Relaxed structures: P4/mbm V3B2(100) on Cm AlGa3N4(010) [wurtzite (11-20)]

7 cells of V3B2(100) on 2 of AlGa3N4(010), with [010] along [001]; the film is strained by −2.2% and −3.9% in the plane and +1.3% along its normal. The learned potential PET-MAD placed the film on the substrate, for up to three pairs of terminations. DFT then relaxed up to 6 Å on each side of the interface, with the rest of the substrate held and the rest of the film rigid, and the same atoms of each slab alone.

The interface (24 Al, 56 B, 72 Ga, 96 N and 84 V atoms), relaxed in r2SCAN+rVV10:
332
Lattice="5.4754 0 0 0.0019 20.5485 0 0 0 43.2" pbc="T T F"
N 0.877 0.645 6.904
N 0.904 5.853 6.946
N 0.878 10.92 6.904
N 0.905 16.127 6.946
N 2.756 3.216 7.012
N 2.712 8.364 6.96
N 2.757 13.491 7.012
N 2.713 18.639 6.96
Ga 1.083 2.449 7.168
Ga 2.538 5.029 7.153
Al 1.093 7.612 7.187
Ga 2.558 10.172 7.156
Ga 1.083 12.723 7.168
Ga 2.539 15.303 7.153
Al 1.094 17.886 7.187
Ga 2.558 20.446 7.156
Ga 5.45 0.002 8.472
N 3.646 0.691 8.513
Al 3.665 2.589 8.505
N 5.436 3.203 8.523
Ga 5.462 5.155 8.473
N 3.65 5.781 8.514
Ga 3.67 7.72 8.484
N 0.036 8.324 8.537
Ga 5.451 10.276 8.472
N 3.647 10.965 8.513
Al 3.666 12.863 8.505
N 5.436 13.478 8.523
Ga 5.463 15.429 8.473
N 3.65 16.055 8.514
Ga 3.671 17.995 8.484
N 0.037 18.598 8.537
Ga 2.737 0.014 10.13
N 0.9 0.633 10.093
Ga 0.919 2.582 10.13
N 2.783 3.173 10.111
Ga 2.731 5.136 10.124
N 0.909 5.814 10.098
Al 0.922 7.716 10.13
N 2.714 8.336 10.106
Ga 2.739 10.288 10.13
N 0.901 10.908 10.093
Ga 0.92 12.856 10.13
N 2.785 13.447 10.111
Ga 2.732 15.41 10.124
N 0.91 16.088 10.098
Al 0.923 17.991 10.13
N 2.715 18.61 10.106
Ga 0 -0.001 11.687
N 3.658 0.689 11.687
Al 3.653 2.587 11.687
N 5.441 3.205 11.687
Ga 0.01 5.158 11.687
N 3.652 5.774 11.687
Ga 3.652 7.718 11.687
N 0.042 8.312 11.687
Ga 0.001 10.273 11.687
N 3.659 10.964 11.687
Al 3.654 12.861 11.687
N 5.442 13.48 11.687
Ga 0.011 15.432 11.687
N 3.653 16.049 11.687
Ga 3.653 17.992 11.687
N 0.042 18.586 11.687
Ga 2.747 0.021 13.267
N 0.914 0.637 13.267
Ga 0.914 2.581 13.267
N 2.779 3.175 13.267
Ga 2.738 5.136 13.267
N 0.921 5.827 13.267
Al 0.916 7.724 13.267
N 2.704 8.342 13.267
Ga 2.748 10.295 13.267
N 0.915 10.912 13.267
Ga 0.915 12.855 13.267
N 2.78 13.449 13.267
Ga 2.739 15.41 13.267
N 0.922 16.101 13.267
Al 0.917 17.998 13.267
N 2.704 18.617 13.267
Ga 0 -0.001 14.848
N 3.658 0.689 14.848
Al 3.653 2.587 14.848
N 5.441 3.205 14.848
Ga 0.01 5.158 14.848
N 3.652 5.774 14.848
Ga 3.652 7.718 14.848
N 0.042 8.312 14.848
Ga 0.001 10.273 14.848
N 3.659 10.964 14.848
Al 3.654 12.861 14.848
N 5.442 13.48 14.848
Ga 0.011 15.432 14.848
N 3.653 16.049 14.848
Ga 3.653 17.992 14.848
N 0.042 18.586 14.848
Ga 2.747 0.021 16.429
N 0.914 0.637 16.429
Ga 0.914 2.581 16.429
N 2.779 3.175 16.429
Ga 2.738 5.136 16.429
N 0.921 5.827 16.429
Al 0.916 7.724 16.429
N 2.704 8.342 16.429
Ga 2.748 10.295 16.429
N 0.915 10.912 16.429
Ga 0.915 12.855 16.429
N 2.78 13.449 16.429
Ga 2.739 15.41 16.429
N 0.922 16.101 16.429
Al 0.917 17.998 16.429
N 2.704 18.617 16.429
Ga 0 -0.001 18.009
N 3.658 0.689 18.009
Al 3.653 2.587 18.009
N 5.441 3.205 18.009
Ga 0.01 5.158 18.009
N 3.652 5.774 18.009
Ga 3.652 7.718 18.009
N 0.042 8.312 18.009
Ga 0.001 10.273 18.009
N 3.659 10.964 18.009
Al 3.654 12.861 18.009
N 5.442 13.48 18.009
Ga 0.011 15.432 18.009
N 3.653 16.049 18.009
Ga 3.653 17.992 18.009
N 0.042 18.586 18.009
Ga 2.722 15.395 19.543
Ga 2.732 0.021 19.561
N 0.909 0.646 19.575
Ga 0.919 2.587 19.593
N 2.781 3.197 19.589
Ga 2.738 5.156 19.616
N 0.913 5.832 19.594
Al 0.933 7.731 19.618
N 2.736 8.342 19.622
Ga 2.744 10.294 19.612
N 0.903 10.9 19.597
Ga 0.916 12.844 19.58
N 2.774 13.434 19.578
N 0.924 16.096 19.565
Al 0.921 17.996 19.581
N 2.702 18.623 19.574
N 3.646 0.69 21.111
Ga 5.459 15.431 21.123
N 3.652 16.057 21.065
Ga 3.666 17.985 21.134
Ga 5.453 20.545 21.143
Al 3.669 2.587 21.154
N 5.46 3.21 21.185
Ga 5.472 5.161 21.173
N 3.637 5.798 21.235
Ga 3.704 7.742 21.22
N 0.105 8.323 21.245
Ga 5.454 10.27 21.18
N 3.628 10.948 21.236
Al 3.665 12.845 21.15
N 5.443 13.481 21.15
N 0.044 18.587 21.155
Ga 2.704 15.406 22.586
N 0.903 0.621 22.701
N 2.806 3.214 22.737
N 0.888 5.847 22.736
N 0.853 10.961 22.733
Ga 0.95 12.922 22.721
N 2.803 13.467 22.688
N 0.905 16.089 22.668
Al 0.93 17.981 22.735
N 2.723 18.576 22.723
Ga 2.722 20.512 22.658
Ga 0.962 2.551 22.76
Ga 2.698 5.143 22.816
N 2.835 8.379 22.848
Al 1.019 7.745 22.859
Ga 2.694 10.343 22.861
N 3.624 0.715 24.109
N 3.645 15.947 24.1
Al 3.784 2.556 24.218
Ga 5.469 0.049 24.339
Ga 5.461 5.204 24.343
Al 3.714 13.148 24.331
Ga 0.069 15.528 24.349
Ga 3.702 17.905 24.282
N 0.081 18.544 24.335
N 0.087 3.182 24.379
Ga 5.397 10.754 24.407
N 0.094 13.457 24.39
N 3.503 5.734 24.531
Ga 3.833 7.758 24.454
N 3.426 11.207 24.536
N 0.391 8.176 24.601
V 2.35 0.718 25.702
V 2.413 15.752 25.682
V 1.545 3.795 25.866
V 1.534 6.81 25.893
V 1.539 9.611 25.912
V 1.496 12.628 25.878
V 1.439 18.582 25.931
B 3.247 5.342 26.06
B 3.232 11.099 26.1
B 3.232 2.512 26.298
B 3.145 8.25 26.315
B 3.202 13.94 26.273
B 3.27 17.579 26.354
B 3.275 19.546 26.376
V 5.391 2.313 26.566
V 5.362 14.123 26.613
V 5.304 8.235 26.707
V 5.328 16.97 26.736
V 5.367 5.315 26.907
V 5.353 11.15 26.908
V 5.328 20.113 26.868
B 1.974 2.344 27.432
B 2.033 5.304 27.403
B 2.016 11.155 27.414
B 1.962 14.121 27.417
B 1.951 8.221 27.515
B 1.988 17.081 27.47
B 1.999 19.975 27.53
V 3.624 3.861 27.836
V 3.605 12.614 27.848
V 3.644 0.897 27.901
V 3.609 6.766 27.856
V 3.6 9.697 27.856
V 3.644 15.593 27.86
V 3.58 18.528 28.104
V 0.867 0.904 28.7
V 0.874 3.839 28.671
V 0.861 6.755 28.7
V 0.859 9.71 28.701
V 0.864 12.632 28.676
V 0.866 15.579 28.663
V 0.831 18.516 28.71
B 4.763 2.388 29.049
B 4.758 14.099 29.035
B 4.744 5.301 29.09
B 4.747 8.235 29.054
B 4.739 11.171 29.092
B 4.768 17.03 29.089
B 4.765 19.999 29.125
V 2.624 2.377 29.698
V 2.608 5.303 29.705
V 2.611 8.233 29.723
V 2.604 11.169 29.709
V 2.62 14.106 29.691
V 2.611 17.021 29.74
V 2.612 20.006 29.763
B 0.49 2.378 30.343
B 0.489 14.107 30.331
B 0.493 5.297 30.354
B 0.478 8.236 30.353
B 0.49 11.176 30.356
B 0.491 17.034 30.357
B 0.491 19.987 30.373
V 4.366 0.916 30.739
V 4.358 3.836 30.718
V 4.361 6.769 30.724
V 4.36 9.704 30.724
V 4.358 12.645 30.714
V 4.365 15.565 30.724
V 4.365 18.509 30.762
V 1.624 0.899 31.587
V 1.624 3.835 31.587
V 1.624 6.771 31.587
V 1.625 9.706 31.587
V 1.625 12.642 31.587
V 1.625 15.577 31.587
V 1.625 18.512 31.587
B 3.222 2.368 31.965
B 3.222 5.304 31.965
B 3.222 8.239 31.965
B 3.223 11.175 31.965
B 3.223 14.11 31.965
B 3.223 17.046 31.965
B 3.223 19.981 31.965
V 5.35 2.367 32.587
V 5.35 5.303 32.587
V 5.351 8.238 32.587
V 5.351 11.174 32.587
V 5.351 14.109 32.587
V 5.351 17.044 32.587
V 5.352 19.98 32.587
B 2.009 2.369 33.254
B 2.009 5.304 33.254
B 2.01 8.24 33.254
B 2.01 11.175 33.254
B 2.01 14.111 33.254
B 2.01 17.046 33.254
B 2.011 19.982 33.254
V 3.595 0.9 33.611
V 3.596 3.836 33.611
V 3.596 6.771 33.611
V 3.596 9.707 33.611
V 3.597 12.642 33.611
V 3.597 15.578 33.611
V 3.597 18.513 33.611
V 0.867 0.901 34.43
V 0.868 3.836 34.43
V 0.868 6.772 34.43
V 0.868 9.707 34.43
V 0.868 12.643 34.43
V 0.869 15.578 34.43
V 0.869 18.514 34.43
B 4.694 2.368 34.806
B 4.694 5.304 34.806
B 4.694 8.239 34.806
B 4.694 11.175 34.806
B 4.695 14.11 34.806
B 4.695 17.046 34.806
B 4.695 19.981 34.806
V 2.593 2.363 35.611
V 2.594 5.299 35.611
V 2.594 8.234 35.611
V 2.594 11.17 35.611
V 2.594 14.105 35.611
V 2.595 17.041 35.611
V 2.595 19.976 35.611
B 0.451 2.367 36.003
B 0.451 5.303 36.003
B 0.451 8.238 36.003
B 0.451 11.174 36.003
B 0.452 14.109 36.003
B 0.452 17.045 36.003
B 0.452 19.98 36.003
V 4.493 0.898 36.384
V 4.493 3.834 36.384
V 4.493 6.769 36.384
V 4.493 9.705 36.384
V 4.494 12.64 36.384
V 4.494 15.576 36.384
V 4.494 18.511 36.384

The strained slab of P4/mbm V3B2(100) alone (56 B and 84 V atoms), relaxed in r2SCAN+rVV10:
140
Lattice="5.4754 0 0 0.0019 20.5485 0 0 0 24" pbc="T T F"
V 1.772 0.86 6.766
V 1.773 3.795 6.766
V 1.773 6.731 6.766
V 1.773 9.666 6.766
V 1.774 12.601 6.766
V 1.774 15.537 6.766
V 1.774 18.473 6.766
B 3.203 2.327 7.148
B 3.203 5.263 7.148
B 3.204 8.198 7.148
B 3.204 11.134 7.148
B 3.204 14.069 7.148
B 3.204 17.005 7.148
B 3.204 19.94 7.148
V 5.388 2.328 7.545
V 5.388 5.263 7.545
V 5.388 8.198 7.545
V 5.388 11.134 7.545
V 5.389 14.069 7.545
V 5.389 17.005 7.545
V 5.389 19.94 7.545
B 1.988 2.327 8.359
B 1.989 5.263 8.359
B 1.989 8.198 8.359
B 1.989 11.134 8.359
B 1.99 14.069 8.359
B 1.99 17.005 8.359
B 1.99 19.94 8.359
V 3.656 0.86 8.703
V 3.656 3.795 8.703
V 3.657 6.731 8.703
V 3.657 9.666 8.703
V 3.657 12.602 8.703
V 3.658 15.537 8.703
V 3.658 18.473 8.703
V 0.887 0.86 9.538
V 0.887 3.795 9.538
V 0.888 6.731 9.538
V 0.888 9.666 9.538
V 0.888 12.602 9.538
V 0.888 15.537 9.538
V 0.889 18.473 9.538
B 4.786 2.327 9.9
B 4.786 5.263 9.9
B 4.787 8.198 9.9
B 4.787 11.134 9.9
B 4.787 14.069 9.9
B 4.787 17.005 9.9
B 4.788 19.94 9.9
V 2.649 2.327 10.556
V 2.649 5.263 10.556
V 2.649 8.198 10.556
V 2.649 11.134 10.556
V 2.65 14.069 10.556
V 2.65 17.005 10.556
V 2.65 19.94 10.556
B 0.519 2.327 11.186
B 0.519 5.263 11.186
B 0.52 8.198 11.186
B 0.52 11.134 11.186
B 0.52 14.069 11.186
B 0.52 17.005 11.186
B 0.521 19.94 11.186
V 4.393 0.86 11.562
V 4.393 3.795 11.562
V 4.393 6.731 11.562
V 4.394 9.666 11.562
V 4.394 12.602 11.562
V 4.394 15.537 11.562
V 4.394 18.473 11.562
V 1.657 0.859 12.425
V 1.657 3.795 12.425
V 1.658 6.73 12.425
V 1.658 9.666 12.425
V 1.658 12.601 12.425
V 1.658 15.537 12.425
V 1.659 18.472 12.425
B 3.255 2.328 12.802
B 3.255 5.264 12.802
B 3.256 8.199 12.802
B 3.256 11.135 12.802
B 3.256 14.07 12.802
B 3.257 17.006 12.802
B 3.257 19.941 12.802
V 5.384 2.327 13.425
V 5.384 5.262 13.425
V 5.384 8.198 13.425
V 5.384 11.133 13.425
V 5.385 14.069 13.425
V 5.385 17.004 13.425
V 5.385 19.94 13.425
B 2.042 2.328 14.091
B 2.043 5.264 14.091
B 2.043 8.199 14.091
B 2.043 11.135 14.091
B 2.044 14.07 14.091
B 2.044 17.006 14.091
B 2.044 19.941 14.091
V 3.629 0.86 14.448
V 3.629 3.795 14.448
V 3.63 6.731 14.448
V 3.63 9.666 14.448
V 3.63 12.602 14.448
V 3.63 15.537 14.448
V 3.631 18.473 14.448
V 0.901 0.861 15.268
V 0.901 3.796 15.268
V 0.901 6.732 15.268
V 0.902 9.667 15.268
V 0.902 12.603 15.268
V 0.902 15.538 15.268
V 0.902 18.474 15.268
B 4.727 2.328 15.643
B 4.727 5.264 15.643
B 4.728 8.199 15.643
B 4.728 11.135 15.643
B 4.728 14.07 15.643
B 4.728 17.006 15.643
B 4.729 19.941 15.643
V 2.627 2.323 16.449
V 2.627 5.258 16.449
V 2.627 8.194 16.449
V 2.628 11.13 16.449
V 2.628 14.065 16.449
V 2.628 17 16.449
V 2.628 19.936 16.449
B 0.484 2.327 16.841
B 0.484 5.263 16.841
B 0.485 8.198 16.841
B 0.485 11.133 16.841
B 0.485 14.069 16.841
B 0.485 17.005 16.841
B 0.486 19.94 16.841
V 4.526 0.858 17.221
V 4.526 3.793 17.221
V 4.527 6.729 17.221
V 4.527 9.665 17.221
V 4.527 12.6 17.221
V 4.527 15.536 17.221
V 4.528 18.471 17.221

The interface (24 Al, 56 B, 72 Ga, 96 N and 84 V atoms), relaxed in r2SCAN+rVV10:
332
Lattice="5.4754 0 0 0.0019 20.5485 0 0 0 43.2" pbc="T T F"
N 0.877 0.645 6.723
N 0.878 10.92 6.723
N 2.756 3.216 6.831
N 0.904 5.853 6.765
N 2.712 8.364 6.778
N 2.757 13.491 6.831
N 0.905 16.127 6.765
N 2.713 18.639 6.778
Ga 1.083 2.449 6.987
Ga 2.538 5.029 6.972
Al 1.093 7.612 7.006
Ga 2.558 10.172 6.975
Ga 1.083 12.723 6.987
Ga 2.539 15.303 6.972
Al 1.094 17.886 7.006
Ga 2.558 20.446 6.975
Ga 5.45 0.002 8.291
N 3.646 0.691 8.331
Al 3.665 2.589 8.323
N 5.436 3.203 8.341
Ga 5.462 5.155 8.291
N 3.65 5.781 8.333
Ga 3.67 7.72 8.302
Ga 5.451 10.276 8.291
N 3.647 10.965 8.331
Al 3.666 12.863 8.323
N 5.436 13.478 8.341
Ga 5.463 15.429 8.291
N 3.65 16.055 8.333
Ga 3.671 17.995 8.302
N 0.036 8.324 8.356
N 0.037 18.598 8.356
Ga 2.737 0.014 9.948
N 0.9 0.633 9.912
Ga 0.919 2.582 9.949
N 2.783 3.173 9.93
Ga 2.731 5.136 9.942
N 0.909 5.814 9.917
Al 0.922 7.716 9.948
N 2.714 8.336 9.924
Ga 2.739 10.288 9.948
N 0.901 10.908 9.912
Ga 0.92 12.856 9.949
N 2.785 13.447 9.93
Ga 2.732 15.41 9.942
N 0.91 16.088 9.917
Al 0.923 17.991 9.948
N 2.715 18.61 9.924
Ga 0 -0.001 11.505
N 3.658 0.689 11.505
Al 3.653 2.587 11.505
N 5.441 3.205 11.505
Ga 0.01 5.158 11.505
N 3.652 5.774 11.505
Ga 3.652 7.718 11.505
N 0.042 8.312 11.505
Ga 0.001 10.273 11.505
N 3.659 10.964 11.505
Al 3.654 12.861 11.505
N 5.442 13.48 11.505
Ga 0.011 15.432 11.505
N 3.653 16.049 11.505
Ga 3.653 17.992 11.505
N 0.042 18.586 11.505
Ga 2.747 0.021 13.086
N 0.914 0.637 13.086
Ga 0.914 2.581 13.086
N 2.779 3.175 13.086
Ga 2.738 5.136 13.086
N 0.921 5.827 13.086
Al 0.916 7.724 13.086
N 2.704 8.342 13.086
Ga 2.748 10.295 13.086
N 0.915 10.912 13.086
Ga 0.915 12.855 13.086
N 2.78 13.449 13.086
Ga 2.739 15.41 13.086
N 0.922 16.101 13.086
Al 0.917 17.998 13.086
N 2.704 18.617 13.086
Ga 0 -0.001 14.667
N 3.658 0.689 14.667
Al 3.653 2.587 14.667
N 5.441 3.205 14.667
Ga 0.01 5.158 14.667
N 3.652 5.774 14.667
Ga 3.652 7.718 14.667
N 0.042 8.312 14.667
Ga 0.001 10.273 14.667
N 3.659 10.964 14.667
Al 3.654 12.861 14.667
N 5.442 13.48 14.667
Ga 0.011 15.432 14.667
N 3.653 16.049 14.667
Ga 3.653 17.992 14.667
N 0.042 18.586 14.667
Ga 2.747 0.021 16.247
N 0.914 0.637 16.247
Ga 0.914 2.581 16.247
N 2.779 3.175 16.247
Ga 2.738 5.136 16.247
N 0.921 5.827 16.247
Al 0.916 7.724 16.247
N 2.704 8.342 16.247
Ga 2.748 10.295 16.247
N 0.915 10.912 16.247
Ga 0.915 12.855 16.247
N 2.78 13.449 16.247
Ga 2.739 15.41 16.247
N 0.922 16.101 16.247
Al 0.917 17.998 16.247
N 2.704 18.617 16.247
Ga 0 -0.001 17.828
N 3.658 0.689 17.828
Al 3.653 2.587 17.828
N 5.441 3.205 17.828
Ga 0.01 5.158 17.828
N 3.652 5.774 17.828
Ga 3.652 7.718 17.828
N 0.042 8.312 17.828
Ga 0.001 10.273 17.828
N 3.659 10.964 17.828
Al 3.654 12.861 17.828
N 5.442 13.48 17.828
Ga 0.011 15.432 17.828
N 3.653 16.049 17.828
Ga 3.653 17.992 17.828
N 0.042 18.586 17.828
Ga 2.744 0.014 19.399
N 0.911 0.628 19.417
Ga 0.925 2.573 19.385
N 2.775 3.182 19.386
Ga 2.731 5.139 19.384
N 0.923 5.832 19.4
Al 0.925 7.73 19.409
N 2.712 8.351 19.41
Ga 2.737 10.298 19.385
N 0.911 10.927 19.395
Ga 0.915 12.865 19.43
N 2.784 13.456 19.431
Ga 2.74 15.412 19.396
N 0.922 16.093 19.417
Al 0.923 17.996 19.416
N 2.717 18.613 19.423
Al 3.676 2.596 20.948
N 5.455 3.218 20.934
N 3.665 5.809 20.924
N 3.652 10.964 20.93
Ga 5.469 -0.002 21.015
N 3.657 0.693 20.962
Ga 0.001 5.165 20.975
Ga 3.678 7.742 20.998
N 0.059 8.338 20.985
Ga 5.461 10.292 20.968
Al 3.666 12.848 21.021
Ga 0.019 15.443 21.022
N 3.667 16.057 20.951
Ga 3.67 17.998 21.017
N 0.06 18.584 21.007
N 5.458 13.49 21.052
Ga 2.723 0.037 22.527
Ga 0.963 2.602 22.486
N 2.792 3.257 22.475
Ga 2.719 5.194 22.457
N 0.909 5.866 22.541
Ga 2.725 10.285 22.504
N 0.919 10.941 22.526
Ga 2.751 15.384 22.49
N 0.898 0.67 22.593
Al 0.948 7.746 22.564
N 2.735 8.348 22.591
Ga 0.946 12.868 22.638
N 2.816 13.449 22.649
N 0.95 16.087 22.61
Al 0.943 18.01 22.6
N 2.737 18.646 22.618
N 3.609 0.866 24.021
N 5.47 3.303 23.966
N 3.64 5.867 24.023
N 3.654 10.954 23.951
N 3.755 16.069 23.957
Al 3.699 2.773 24.069
N 0.122 8.349 24.146
Ga 5.405 10.356 24.088
N 0.061 18.711 24.136
Ga 0.022 5.304 24.21
Al 3.759 12.733 24.203
Ga 3.725 18.034 24.226
Ga 5.432 0.181 24.313
Ga 3.639 7.927 24.311
Ga 0.068 15.428 24.343
N 0.079 13.371 24.414
V 2.436 5.292 25.343
V 2.462 16.016 25.306
V 2.267 0.945 25.381
V 0.941 3.146 25.602
V 1.164 8.897 25.722
V 1.21 12.114 25.715
V 1.051 18.005 25.71
B 3.137 3.198 26.268
B 3.268 8.882 26.419
B 3.205 17.811 26.428
B 3.285 12.057 26.502
V 4.936 13.44 26.724
B 3.381 14.958 26.701
B 3.379 0.212 26.791
B 3.388 6.084 26.806
V 4.902 10.513 26.776
V 4.907 1.669 26.855
V 4.91 4.622 26.899
V 4.993 7.542 26.876
V 4.944 16.402 26.875
V 4.92 19.316 26.91
V 2.185 10.509 27.618
V 2.118 7.518 27.722
V 2.127 13.487 27.661
V 2.116 19.336 27.695
V 2.121 1.705 27.751
V 2.123 4.614 27.772
V 2.133 16.392 27.773
B 0.555 3.154 28.04
B 0.566 9.049 28.006
B 0.558 11.979 27.98
B 0.543 0.241 28.138
B 0.551 6.077 28.149
B 0.536 14.922 28.105
B 0.562 17.854 28.06
V 3.905 3.162 28.681
V 3.92 9.03 28.652
V 3.922 11.985 28.663
V 3.914 17.859 28.687
V 3.929 0.23 28.795
V 3.939 6.105 28.796
V 3.926 14.912 28.757
B 1.788 9.046 29.311
B 1.784 11.981 29.297
B 1.773 0.235 29.375
B 1.771 3.161 29.367
B 1.778 6.1 29.386
B 1.771 14.907 29.36
B 1.782 17.864 29.357
V 0.182 7.587 29.74
V 0.183 10.513 29.677
V 0.175 13.436 29.712
V 0.168 1.702 29.756
V 0.167 4.626 29.764
V 0.171 16.384 29.752
V 0.183 19.318 29.758
V 2.909 1.703 30.59
V 2.91 4.633 30.591
V 2.909 7.58 30.584
V 2.909 10.512 30.555
V 2.906 13.44 30.571
V 2.909 16.383 30.583
V 2.911 19.318 30.587
B 4.513 9.053 30.937
B 4.514 11.973 30.937
B 4.515 0.236 30.98
B 4.505 3.167 30.957
B 4.517 6.111 30.978
B 4.514 14.908 30.962
B 4.51 17.85 30.955
V 1.163 0.235 31.601
V 1.163 3.171 31.601
V 1.164 6.106 31.601
V 1.164 9.042 31.601
V 1.164 11.977 31.601
V 1.165 14.913 31.601
V 1.165 17.848 31.601
B 3.295 0.237 32.24
B 3.295 3.173 32.24
B 3.295 6.108 32.24
B 3.295 9.044 32.24
B 3.296 11.979 32.24
B 3.296 14.915 32.24
B 3.296 17.85 32.24
V 4.902 1.704 32.619
V 4.902 4.64 32.619
V 4.902 7.575 32.619
V 4.903 10.511 32.619
V 4.903 13.446 32.619
V 4.903 16.382 32.619
V 4.904 19.317 32.619
V 2.147 1.704 33.441
V 2.148 4.639 33.441
V 2.148 7.575 33.441
V 2.148 10.51 33.441
V 2.148 13.446 33.441
V 2.149 16.381 33.441
V 2.149 19.317 33.441
B 0.551 0.237 33.874
B 0.551 3.172 33.874
B 0.552 6.108 33.874
B 0.552 9.043 33.874
B 0.552 11.979 33.874
B 0.552 14.914 33.874
B 0.553 17.85 33.874
V 3.905 0.234 34.446
V 3.905 3.17 34.446
V 3.905 6.106 34.446
V 3.905 9.041 34.446
V 3.906 11.976 34.446
V 3.906 14.912 34.446
V 3.906 17.848 34.446
B 1.808 0.235 35.108
B 1.808 3.17 35.108
B 1.808 6.106 35.108
B 1.808 9.041 35.108
B 1.809 11.977 35.108
B 1.809 14.912 35.108
B 1.809 17.848 35.108
V 0.22 1.704 35.546
V 0.22 4.639 35.546
V 0.22 7.575 35.546
V 0.221 10.51 35.546
V 0.221 13.446 35.546
V 0.221 16.381 35.546
V 0.222 19.317 35.546
V 2.964 1.703 36.292
V 2.964 4.639 36.292
V 2.964 7.574 36.292
V 2.965 10.51 36.292
V 2.965 13.445 36.292
V 2.965 16.381 36.292
V 2.965 19.316 36.292
B 4.439 0.236 36.525
B 4.44 3.171 36.525
B 4.44 6.107 36.525
B 4.44 9.042 36.525
B 4.441 11.978 36.525
B 4.441 14.913 36.525
B 4.441 17.849 36.525

The strained slab of P4/mbm V3B2(100) alone (56 B and 84 V atoms), relaxed in r2SCAN+rVV10:
140
Lattice="5.4754 0 0 0.0019 20.5485 0 0 0 24" pbc="T T F"
V 1.259 0.127 6.643
V 1.273 3.348 6.641
V 1.282 5.989 6.639
V 1.245 9.21 6.649
V 1.348 11.894 6.63
V 1.313 18.022 6.633
V 1.22 14.909 6.679
B 3.33 0.314 7.365
B 3.333 3.155 7.367
B 3.334 6.184 7.369
B 3.33 9.03 7.362
B 3.341 12.032 7.379
B 3.347 14.952 7.374
B 3.336 17.849 7.372
V 4.887 4.671 7.619
V 4.891 10.539 7.623
V 4.931 13.484 7.643
V 4.943 16.409 7.644
V 4.89 19.348 7.621
V 4.956 1.737 7.652
V 4.955 7.603 7.651
V 2.175 1.735 8.504
V 2.17 4.67 8.469
V 2.175 7.606 8.501
V 2.169 10.537 8.471
V 2.173 13.483 8.478
V 2.175 16.406 8.483
V 2.17 19.351 8.471
B 0.578 0.258 8.836
B 0.58 3.212 8.836
B 0.581 6.128 8.836
B 0.578 9.082 8.837
B 0.583 12.003 8.83
B 0.582 14.943 8.849
B 0.583 17.887 8.832
V 3.953 0.28 9.52
V 3.954 3.191 9.521
V 3.954 6.15 9.521
V 3.954 9.061 9.519
V 3.954 12.015 9.524
V 3.957 14.948 9.521
V 3.955 17.872 9.522
B 1.806 0.266 10.144
B 1.806 3.204 10.145
B 1.806 6.136 10.144
B 1.807 9.074 10.144
B 1.805 12.008 10.144
B 1.812 14.944 10.143
B 1.807 17.881 10.143
V 0.21 1.735 10.523
V 0.203 4.67 10.521
V 0.21 7.605 10.523
V 0.204 10.541 10.52
V 0.209 13.476 10.521
V 0.21 16.414 10.522
V 0.204 19.348 10.52
V 2.939 1.735 11.373
V 2.941 4.67 11.373
V 2.939 7.605 11.373
V 2.941 10.542 11.371
V 2.941 13.476 11.372
V 2.941 16.413 11.372
V 2.942 19.347 11.372
B 4.542 0.266 11.749
B 4.543 3.204 11.749
B 4.543 6.136 11.749
B 4.542 9.074 11.748
B 4.544 12.008 11.748
B 4.543 14.944 11.749
B 4.544 17.882 11.748
V 1.191 0.266 12.389
V 1.191 3.202 12.389
V 1.191 6.137 12.389
V 1.191 9.073 12.389
V 1.192 12.008 12.389
V 1.192 14.944 12.389
V 1.192 17.879 12.389
B 3.322 0.268 13.028
B 3.322 3.204 13.028
B 3.323 6.139 13.028
B 3.323 9.075 13.028
B 3.323 12.01 13.028
B 3.323 14.946 13.028
B 3.324 17.881 13.028
V 4.929 1.735 13.407
V 4.929 4.671 13.407
V 4.93 7.606 13.407
V 4.93 10.542 13.407
V 4.93 13.477 13.407
V 4.931 16.413 13.407
V 4.931 19.348 13.407
V 2.175 1.735 14.229
V 2.175 4.67 14.229
V 2.175 7.606 14.229
V 2.175 10.541 14.229
V 2.176 13.477 14.229
V 2.176 16.412 14.229
V 2.176 19.348 14.229
B 0.579 0.268 14.663
B 0.579 3.203 14.663
B 0.579 6.139 14.663
B 0.579 9.074 14.663
B 0.58 12.01 14.663
B 0.58 14.945 14.663
B 0.58 17.881 14.663
V 3.932 0.266 15.234
V 3.932 3.201 15.234
V 3.932 6.136 15.234
V 3.933 9.072 15.234
V 3.933 12.008 15.234
V 3.933 14.943 15.234
V 3.934 17.878 15.234
B 1.835 0.266 15.896
B 1.835 3.201 15.896
B 1.835 6.137 15.896
B 1.836 9.072 15.896
B 1.836 12.008 15.896
B 1.836 14.943 15.896
B 1.837 17.879 15.896
V 0.247 1.735 16.334
V 0.247 4.67 16.334
V 0.248 7.606 16.334
V 0.248 10.541 16.334
V 0.248 13.477 16.334
V 0.249 16.412 16.334
V 0.249 19.348 16.334
V 2.991 1.734 17.08
V 2.991 4.67 17.08
V 2.992 7.605 17.08
V 2.992 10.541 17.08
V 2.992 13.476 17.08
V 2.992 16.412 17.08
V 2.993 19.347 17.08
B 4.467 0.267 17.314
B 4.467 3.202 17.314
B 4.467 6.138 17.314
B 4.468 9.073 17.314
B 4.468 12.009 17.314
B 4.468 14.944 17.314
B 4.468 17.88 17.314
